Relaxed structures: I4/mmm NbGa3(101) on I4/mmm Ca4As2O(001)

5 cells of NbGa3(101) on 4 of Ca4As2O(001), with [10-1] along [010]; the film is strained by −4.1% and −4.4% in the plane and +4.1% along its normal. The learned potential PET-MAD placed the film on the substrate, for up to three pairs of terminations. DFT then relaxed up to 6 Å on each side of the interface, with the rest of the substrate held and the rest of the film rigid, and the same atoms of each slab alone.

The interface (24 As, 48 Ca, 60 Ga, 20 Nb and 12 O atoms), relaxed in r2SCAN+rVV10:
164
Lattice="-9.0607 0 0 -4.5304 -9.0607 0 0 0 50.4" pbc="T T F"
Ca -9.059 -9.057 7.237
Ca -4.529 -9.057 7.237
Ca -9.059 -4.526 7.237
Ca -4.529 -4.526 7.237
As -11.328 -6.798 7.643
As -6.798 -6.798 7.643
As -6.798 -2.267 7.643
As -2.268 -2.267 7.643
O -9.061 -4.531 9.708
O -4.531 -4.531 9.708
O -4.531 -0.001 9.708
O -0.001 -0.001 9.708
Ca -9.063 -6.796 9.758
Ca -4.533 -6.796 9.758
Ca -6.798 -4.53 9.755
Ca -2.268 -4.53 9.755
Ca -9.063 -2.265 9.758
Ca -4.533 -2.265 9.758
Ca -6.798 0 9.755
Ca -2.268 0 9.755
As -11.326 -6.795 11.856
As -6.795 -6.795 11.856
As -6.795 -2.265 11.856
As -2.265 -2.265 11.856
Ca -9.061 -4.53 12.385
Ca -4.53 -4.53 12.385
Ca -4.53 0 12.385
Ca 0 0 12.385
Ca -11.326 -6.795 14.8
Ca -6.795 -6.795 14.8
Ca -6.795 -2.265 14.8
Ca -2.265 -2.265 14.8
As -9.061 -4.53 15.33
As -4.53 -4.53 15.33
As -4.53 0 15.33
As 0 0 15.33
O -11.326 -6.795 17.432
Ca -9.061 -6.795 17.432
O -6.795 -6.795 17.432
Ca -4.53 -6.795 17.432
Ca -6.795 -4.53 17.432
Ca -2.265 -4.53 17.432
Ca -9.061 -2.265 17.432
O -6.795 -2.265 17.432
Ca -4.53 -2.265 17.432
O -2.265 -2.265 17.432
Ca -6.796 0 17.432
Ca -2.265 0 17.432
As -9.061 -4.53 19.535
As -4.53 -4.53 19.535
As -4.53 0 19.535
As 0 0 19.535
Ca -11.326 -6.795 20.064
Ca -6.795 -6.795 20.064
Ca -6.795 -2.265 20.064
Ca -2.265 -2.265 20.064
Ca -9.061 -4.53 22.479
Ca -4.53 -4.53 22.479
Ca -4.53 0 22.479
Ca 0 0 22.479
As -11.326 -6.795 23.009
As -6.795 -6.795 23.009
As -6.795 -2.265 23.009
As -2.265 -2.265 23.009
Ca -11.304 -4.514 25.047
O -9.039 -4.524 25.007
O -4.508 -4.539 25.002
O -4.54 -0.002 24.962
Ca -9.06 -6.795 25.082
Ca -4.497 -6.797 25.057
Ca -6.773 -4.55 25.054
Ca -9.027 -2.265 25.056
Ca -4.53 -2.268 25.087
O -9.035 -0.001 25.072
Ca -6.777 0 25.085
Ca -2.271 -0.001 25.078
As -6.785 -6.841 27.118
As -11.265 -6.676 27.138
As -2.249 -2.223 27.114
As -6.739 -2.4 27.152
Ca -4.438 -4.636 27.763
Ca -8.988 -4.431 27.754
Ca -0.034 -0.004 27.764
Ca -9.225 -9.051 27.919
Ga -6.604 -7.184 29.564
Ga -11.08 -5.7 29.614
Ga -6.524 -3.358 29.622
Ga -2.074 -1.867 29.56
Ga -11.518 -9.059 29.846
Ga -3.944 -7.111 30.587
Ga -8.473 -1.938 30.588
Ga -8.414 -9.056 30.75
Ga -8.43 -5.49 30.672
Ga -3.896 -3.545 30.675
Nb -5.76 -9.054 31.365
Nb -5.799 -5.368 31.435
Nb -10.332 -3.677 31.437
Nb -10.298 -7.271 31.631
Nb -5.768 -1.775 31.639
Ga -12.228 -9.052 32.429
Ga -7.669 -7.241 32.414
Ga -3.159 -5.427 32.41
Ga -7.692 -3.623 32.408
Ga -3.138 -1.803 32.421
Ga -5.074 -7.241 33.238
Ga -9.604 -1.808 33.239
Ga -9.591 -5.418 33.312
Ga -5.062 -3.631 33.312
Ga -9.573 -9.052 33.37
Ga -6.952 -9.054 34.225
Ga -11.515 -7.236 34.232
Ga -6.974 -5.43 34.229
Ga -2.441 -3.621 34.227
Ga -6.984 -1.81 34.23
Nb -13.425 -9.056 35.089
Nb -8.876 -7.234 35.119
Nb -4.361 -5.435 35.095
Nb -8.892 -3.615 35.098
Nb -4.345 -1.816 35.113
Ga -10.805 -9.053 35.997
Ga -6.274 -7.241 35.997
Ga -10.805 -5.429 35.997
Ga -6.274 -3.617 35.997
Ga -1.744 -1.805 35.997
Ga -8.172 -9.057 36.899
Ga -3.641 -7.245 36.899
Ga -8.172 -5.433 36.899
Ga -3.641 -3.621 36.899
Ga -8.171 -1.809 36.899
Ga -5.541 -9.055 37.804
Ga -10.071 -7.242 37.804
Ga -5.541 -5.43 37.804
Ga -10.071 -3.618 37.804
Ga -5.541 -1.806 37.804
Nb -11.972 -9.056 38.657
Nb -7.441 -7.244 38.657
Nb -2.911 -5.432 38.657
Nb -7.441 -3.62 38.657
Nb -2.911 -1.808 38.657
Ga -9.365 -9.055 39.618
Ga -4.835 -7.243 39.618
Ga -9.365 -5.431 39.618
Ga -4.835 -3.619 39.618
Ga -9.365 -1.806 39.618
Ga -6.816 -9.056 40.505
Ga -11.346 -7.244 40.505
Ga -6.816 -5.432 40.505
Ga -2.286 -3.62 40.505
Ga -6.816 -1.807 40.505
Ga -13.187 -9.059 41.5
Ga -8.657 -7.247 41.5
Ga -4.126 -5.435 41.5
Ga -8.657 -3.623 41.5
Ga -4.126 -1.81 41.5
Nb -10.528 -9.057 42.223
Nb -5.998 -7.245 42.223
Nb -10.528 -5.433 42.223
Nb -5.998 -3.62 42.223
Nb -1.467 -1.808 42.223
Ga -7.863 -9.059 43.204
Ga -12.394 -7.247 43.204
Ga -7.863 -5.435 43.204
Ga -3.333 -3.623 43.204
Ga -7.863 -1.811 43.204

The strained slab of I4/mmm NbGa3(101) alone (60 Ga and 20 Nb atoms), relaxed in r2SCAN+rVV10:
80
Lattice="-9.0607 0 0 -4.5304 -9.0607 0 0 0 26.88" pbc="T T F"
Ga -6.87 -7.256 6.707
Ga -11.4 -5.444 6.707
Ga -6.87 -3.631 6.707
Ga -2.34 -1.819 6.707
Ga -6.87 -0.007 6.707
Ga -8.48 -9.06 7.481
Ga -3.949 -7.247 7.481
Ga -8.48 -5.435 7.481
Ga -3.949 -3.623 7.481
Ga -8.48 -1.811 7.481
Nb -5.708 -9.059 8.482
Nb -10.238 -7.247 8.482
Nb -5.708 -5.434 8.482
Nb -10.238 -3.622 8.482
Nb -5.708 -1.81 8.482
Ga -12.143 -9.059 9.327
Ga -7.613 -7.247 9.327
Ga -3.082 -5.435 9.327
Ga -7.613 -3.623 9.327
Ga -3.082 -1.811 9.327
Ga -9.495 -9.06 10.229
Ga -4.965 -7.247 10.229
Ga -9.495 -5.435 10.229
Ga -4.965 -3.623 10.229
Ga -9.495 -1.811 10.229
Ga -6.884 -9.059 11.118
Ga -11.414 -7.247 11.118
Ga -6.884 -5.435 11.118
Ga -2.353 -3.623 11.118
Ga -6.884 -1.81 11.118
Nb -13.329 -9.059 12.033
Nb -8.799 -7.247 12.033
Nb -4.268 -5.435 12.033
Nb -8.799 -3.623 12.033
Nb -4.268 -1.811 12.033
Ga -10.715 -9.057 12.909
Ga -6.185 -7.245 12.909
Ga -10.715 -5.433 12.909
Ga -6.185 -3.621 12.909
Ga -1.655 -1.808 12.909
Ga -12.613 -7.249 13.811
Ga -8.082 -5.437 13.811
Ga -3.552 -3.624 13.811
Ga -8.082 -1.812 13.811
Ga -3.552 0 13.811
Ga -5.452 -9.058 14.716
Ga -9.982 -7.246 14.716
Ga -5.452 -5.434 14.716
Ga -9.982 -3.622 14.716
Ga -5.452 -1.81 14.716
Nb -7.352 -7.248 15.569
Nb -2.822 -5.436 15.569
Nb -7.352 -3.623 15.569
Nb -2.822 -1.811 15.569
Nb -7.352 0.001 15.569
Ga -9.276 -9.059 16.53
Ga -4.746 -7.247 16.53
Ga -9.276 -5.434 16.53
Ga -4.746 -3.622 16.53
Ga -9.276 -1.81 16.53
Ga -6.727 -9.06 17.417
Ga -11.257 -7.248 17.417
Ga -6.727 -5.436 17.417
Ga -2.197 -3.623 17.417
Ga -6.727 -1.811 17.417
Ga -8.568 -7.251 18.412
Ga -4.037 -5.439 18.412
Ga -8.568 -3.626 18.412
Ga -4.037 -1.814 18.412
Ga -8.568 -0.002 18.412
Nb -5.909 -7.249 19.135
Nb -10.439 -5.436 19.135
Nb -5.909 -3.624 19.135
Nb -1.378 -1.812 19.135
Nb -5.909 0 19.135
Ga -12.305 -7.251 20.116
Ga -7.774 -5.439 20.116
Ga -3.244 -3.627 20.116
Ga -7.774 -1.815 20.116
Ga -3.244 -0.003 20.116

The interface (24 As, 48 Ca, 60 Ga, 20 Nb and 12 O atoms), relaxed in r2SCAN+rVV10:
164
Lattice="-9.0607 0 0 -4.5304 -9.0607 0 0 0 50.4" pbc="T T F"
Ca -9.059 -9.057 7.401
Ca -4.529 -9.057 7.401
Ca -9.059 -4.526 7.401
Ca -4.529 -4.526 7.401
As -11.328 -6.798 7.807
As -6.798 -6.798 7.807
As -6.798 -2.267 7.807
As -2.268 -2.267 7.807
Ca -9.063 -6.796 9.922
Ca -4.533 -6.796 9.922
O -9.061 -4.531 9.872
Ca -6.798 -4.53 9.919
O -4.531 -4.531 9.872
Ca -2.268 -4.53 9.919
Ca -9.063 -2.265 9.922
Ca -4.533 -2.265 9.922
Ca -6.798 0 9.919
O -4.531 -0.001 9.872
Ca -2.268 0 9.919
O -0.001 -0.001 9.872
As -11.326 -6.795 12.02
As -6.795 -6.795 12.02
As -6.795 -2.265 12.02
As -2.265 -2.265 12.02
Ca -9.061 -4.53 12.549
Ca -4.53 -4.53 12.549
Ca -4.53 0 12.549
Ca 0 0 12.549
Ca -11.326 -6.795 14.965
Ca -6.795 -6.795 14.965
Ca -6.795 -2.265 14.965
Ca -2.265 -2.265 14.965
As -9.061 -4.53 15.494
As -4.53 -4.53 15.494
As -4.53 0 15.494
As 0 0 15.494
O -11.326 -6.795 17.596
Ca -9.061 -6.795 17.596
O -6.795 -6.795 17.596
Ca -4.53 -6.795 17.596
Ca -6.795 -4.53 17.596
Ca -2.265 -4.53 17.596
Ca -9.061 -2.265 17.596
O -6.795 -2.265 17.596
Ca -4.53 -2.265 17.596
O -2.265 -2.265 17.596
Ca -6.796 0 17.596
Ca -2.265 0 17.596
As -9.061 -4.53 19.699
As -4.53 -4.53 19.699
As -4.53 0 19.699
As 0 0 19.699
Ca -11.326 -6.795 20.228
Ca -6.795 -6.795 20.228
Ca -6.795 -2.265 20.228
Ca -2.265 -2.265 20.228
Ca -9.061 -4.53 22.644
Ca -4.53 -4.53 22.644
Ca -4.53 0 22.644
Ca 0 0 22.644
As -11.326 -6.795 23.173
As -6.795 -6.795 23.173
As -6.795 -2.265 23.173
As -2.265 -2.265 23.173
O -4.518 -4.532 25.106
O -4.514 -0.002 25.099
O -13.579 -9.056 25.245
Ca -9.051 -6.816 25.234
O -9.05 -4.538 25.241
Ca -6.773 -4.53 25.197
Ca -4.511 -2.266 25.179
Ca -6.77 -0.002 25.18
Ca -4.528 -6.778 25.252
Ca -2.266 -4.524 25.301
Ca -9.072 -2.268 25.288
Ca -2.263 -0.009 25.307
As -6.759 -2.264 27.147
As -11.315 -6.737 27.336
As -6.803 -6.872 27.384
As -2.355 -2.261 27.499
Ca -13.341 -8.923 27.84
Ca -8.848 -4.719 27.852
Ca -4.583 -4.272 28.063
Ca -4.592 -0.226 28.056
Ga -6.578 -2.229 29.69
Ga -10.981 -7.581 29.786
Ga -6.418 -5.928 29.819
Ga -10.836 -3.911 29.907
Ga -1.768 -0.525 29.918
Nb -8.252 -7.637 30.849
Nb -3.709 -2.227 30.809
Nb -3.73 -5.874 30.885
Nb -8.275 -4.011 30.996
Nb -8.271 -0.432 31.005
Ga -5.624 -3.998 31.334
Ga -5.62 -0.438 31.296
Ga -10.146 -5.857 31.529
Ga -5.623 -7.66 31.568
Ga -10.144 -2.22 31.719
Ga -2.922 -4.038 32.546
Ga -2.939 -0.41 32.546
Ga -11.907 -7.663 32.559
Ga -7.393 -5.851 32.557
Ga -7.345 -2.223 32.593
Ga -9.463 -7.674 33.429
Ga -4.938 -5.833 33.441
Ga -4.926 -2.224 33.422
Ga -9.478 -4.06 33.493
Ga -0.42 -0.393 33.499
Nb -6.894 -7.665 34.431
Nb -11.424 -5.849 34.435
Nb -2.368 -2.224 34.429
Nb -6.897 -4.042 34.455
Nb -6.897 -0.409 34.459
Ga -8.803 -5.867 35.246
Ga -4.281 -4.032 35.238
Ga -4.284 -0.416 35.234
Ga -4.272 -7.645 35.252
Ga -8.802 -2.226 35.25
Ga -10.685 -7.66 36.178
Ga -6.155 -5.848 36.178
Ga -10.685 -4.036 36.178
Ga -6.155 -2.224 36.178
Ga -1.624 -0.412 36.178
Ga -8.055 -7.658 37.083
Ga -3.524 -5.846 37.083
Ga -8.055 -4.034 37.083
Ga -3.524 -2.222 37.083
Ga -8.055 -0.409 37.083
Nb -5.435 -7.66 37.984
Nb -9.966 -5.848 37.984
Nb -5.435 -4.036 37.984
Nb -9.966 -2.224 37.984
Nb -5.435 -0.412 37.984
Ga -11.872 -7.658 38.878
Ga -7.341 -5.846 38.878
Ga -2.811 -4.034 38.878
Ga -7.341 -2.221 38.878
Ga -2.811 -0.409 38.878
Ga -9.227 -7.66 39.798
Ga -4.697 -5.848 39.798
Ga -9.227 -4.036 39.798
Ga -4.697 -2.223 39.798
Ga -9.227 -0.411 39.798
Ga -6.577 -7.66 40.631
Ga -11.108 -5.848 40.631
Ga -6.577 -4.036 40.631
Ga -2.047 -2.224 40.631
Ga -6.577 -0.412 40.631
Nb -3.952 -7.661 41.563
Nb -8.483 -5.849 41.563
Nb -3.952 -4.037 41.563
Nb -8.483 -2.225 41.563
Nb -3.952 -0.412 41.563
Ga -10.307 -7.662 42.528
Ga -5.776 -5.849 42.528
Ga -10.307 -4.037 42.528
Ga -5.776 -2.225 42.528
Ga -1.246 -0.413 42.528
Ga -7.437 -7.663 43.23
Ga -11.967 -5.85 43.23
Ga -7.437 -4.038 43.23
Ga -2.907 -2.226 43.23
Ga -7.437 -0.414 43.23

The strained slab of I4/mmm NbGa3(101) alone (60 Ga and 20 Nb atoms), relaxed in r2SCAN+rVV10:
80
Lattice="-9.0607 0 0 -4.5304 -9.0607 0 0 0 26.88" pbc="T T F"
Ga -10.726 -7.674 6.801
Ga -6.196 -5.862 6.801
Ga -10.726 -4.05 6.801
Ga -6.196 -2.238 6.801
Ga -1.665 -0.426 6.801
Nb -8.104 -7.674 7.756
Nb -3.574 -5.862 7.756
Nb -8.104 -4.05 7.756
Nb -3.574 -2.238 7.756
Nb -8.104 -0.426 7.756
Ga -5.452 -7.675 8.514
Ga -9.982 -5.863 8.514
Ga -5.452 -4.051 8.514
Ga -9.982 -2.238 8.514
Ga -5.452 -0.426 8.514
Ga -11.809 -7.675 9.444
Ga -7.279 -5.863 9.444
Ga -2.749 -4.051 9.444
Ga -7.279 -2.239 9.444
Ga -2.749 -0.426 9.444
Ga -9.287 -7.676 10.371
Ga -4.757 -5.863 10.371
Ga -9.287 -4.051 10.371
Ga -4.757 -2.239 10.371
Ga -0.226 -0.427 10.371
Nb -6.7 -7.675 11.317
Nb -11.23 -5.863 11.317
Nb -6.7 -4.051 11.317
Nb -2.17 -2.239 11.317
Nb -6.7 -0.427 11.317
Ga -4.076 -7.675 12.148
Ga -8.606 -5.863 12.148
Ga -4.076 -4.051 12.148
Ga -8.606 -2.238 12.148
Ga -4.076 -0.426 12.148
Ga -10.495 -7.674 13.068
Ga -5.964 -5.862 13.068
Ga -10.495 -4.05 13.068
Ga -5.964 -2.237 13.068
Ga -1.434 -0.425 13.068
Ga -7.864 -7.671 13.973
Ga -3.334 -5.859 13.973
Ga -7.864 -4.047 13.973
Ga -3.334 -2.235 13.973
Ga -7.864 -0.423 13.973
Nb -5.245 -7.673 14.875
Nb -9.776 -5.861 14.875
Nb -5.245 -4.049 14.875
Nb -9.776 -2.237 14.875
Nb -5.245 -0.425 14.875
Ga -11.681 -7.671 15.768
Ga -7.151 -5.859 15.768
Ga -2.621 -4.047 15.768
Ga -7.151 -2.235 15.768
Ga -2.621 -0.423 15.768
Ga -9.037 -7.673 16.689
Ga -4.507 -5.861 16.689
Ga -9.037 -4.049 16.689
Ga -4.507 -2.237 16.689
Ga -9.037 -0.424 16.689
Ga -6.387 -7.673 17.522
Ga -10.918 -5.861 17.522
Ga -6.387 -4.049 17.522
Ga -1.857 -2.237 17.522
Ga -6.387 -0.425 17.522
Nb -12.823 -7.674 18.453
Nb -8.292 -5.862 18.453
Nb -3.762 -4.05 18.453
Nb -8.292 -2.238 18.453
Nb -3.762 -0.426 18.453
Ga -10.116 -7.675 19.419
Ga -5.586 -5.862 19.419
Ga -10.116 -4.05 19.419
Ga -5.586 -2.238 19.419
Ga -1.056 -0.426 19.419
Ga -7.247 -7.676 20.12
Ga -11.777 -5.864 20.12
Ga -7.247 -4.051 20.12
Ga -2.716 -2.239 20.12
Ga -7.247 -0.427 20.12
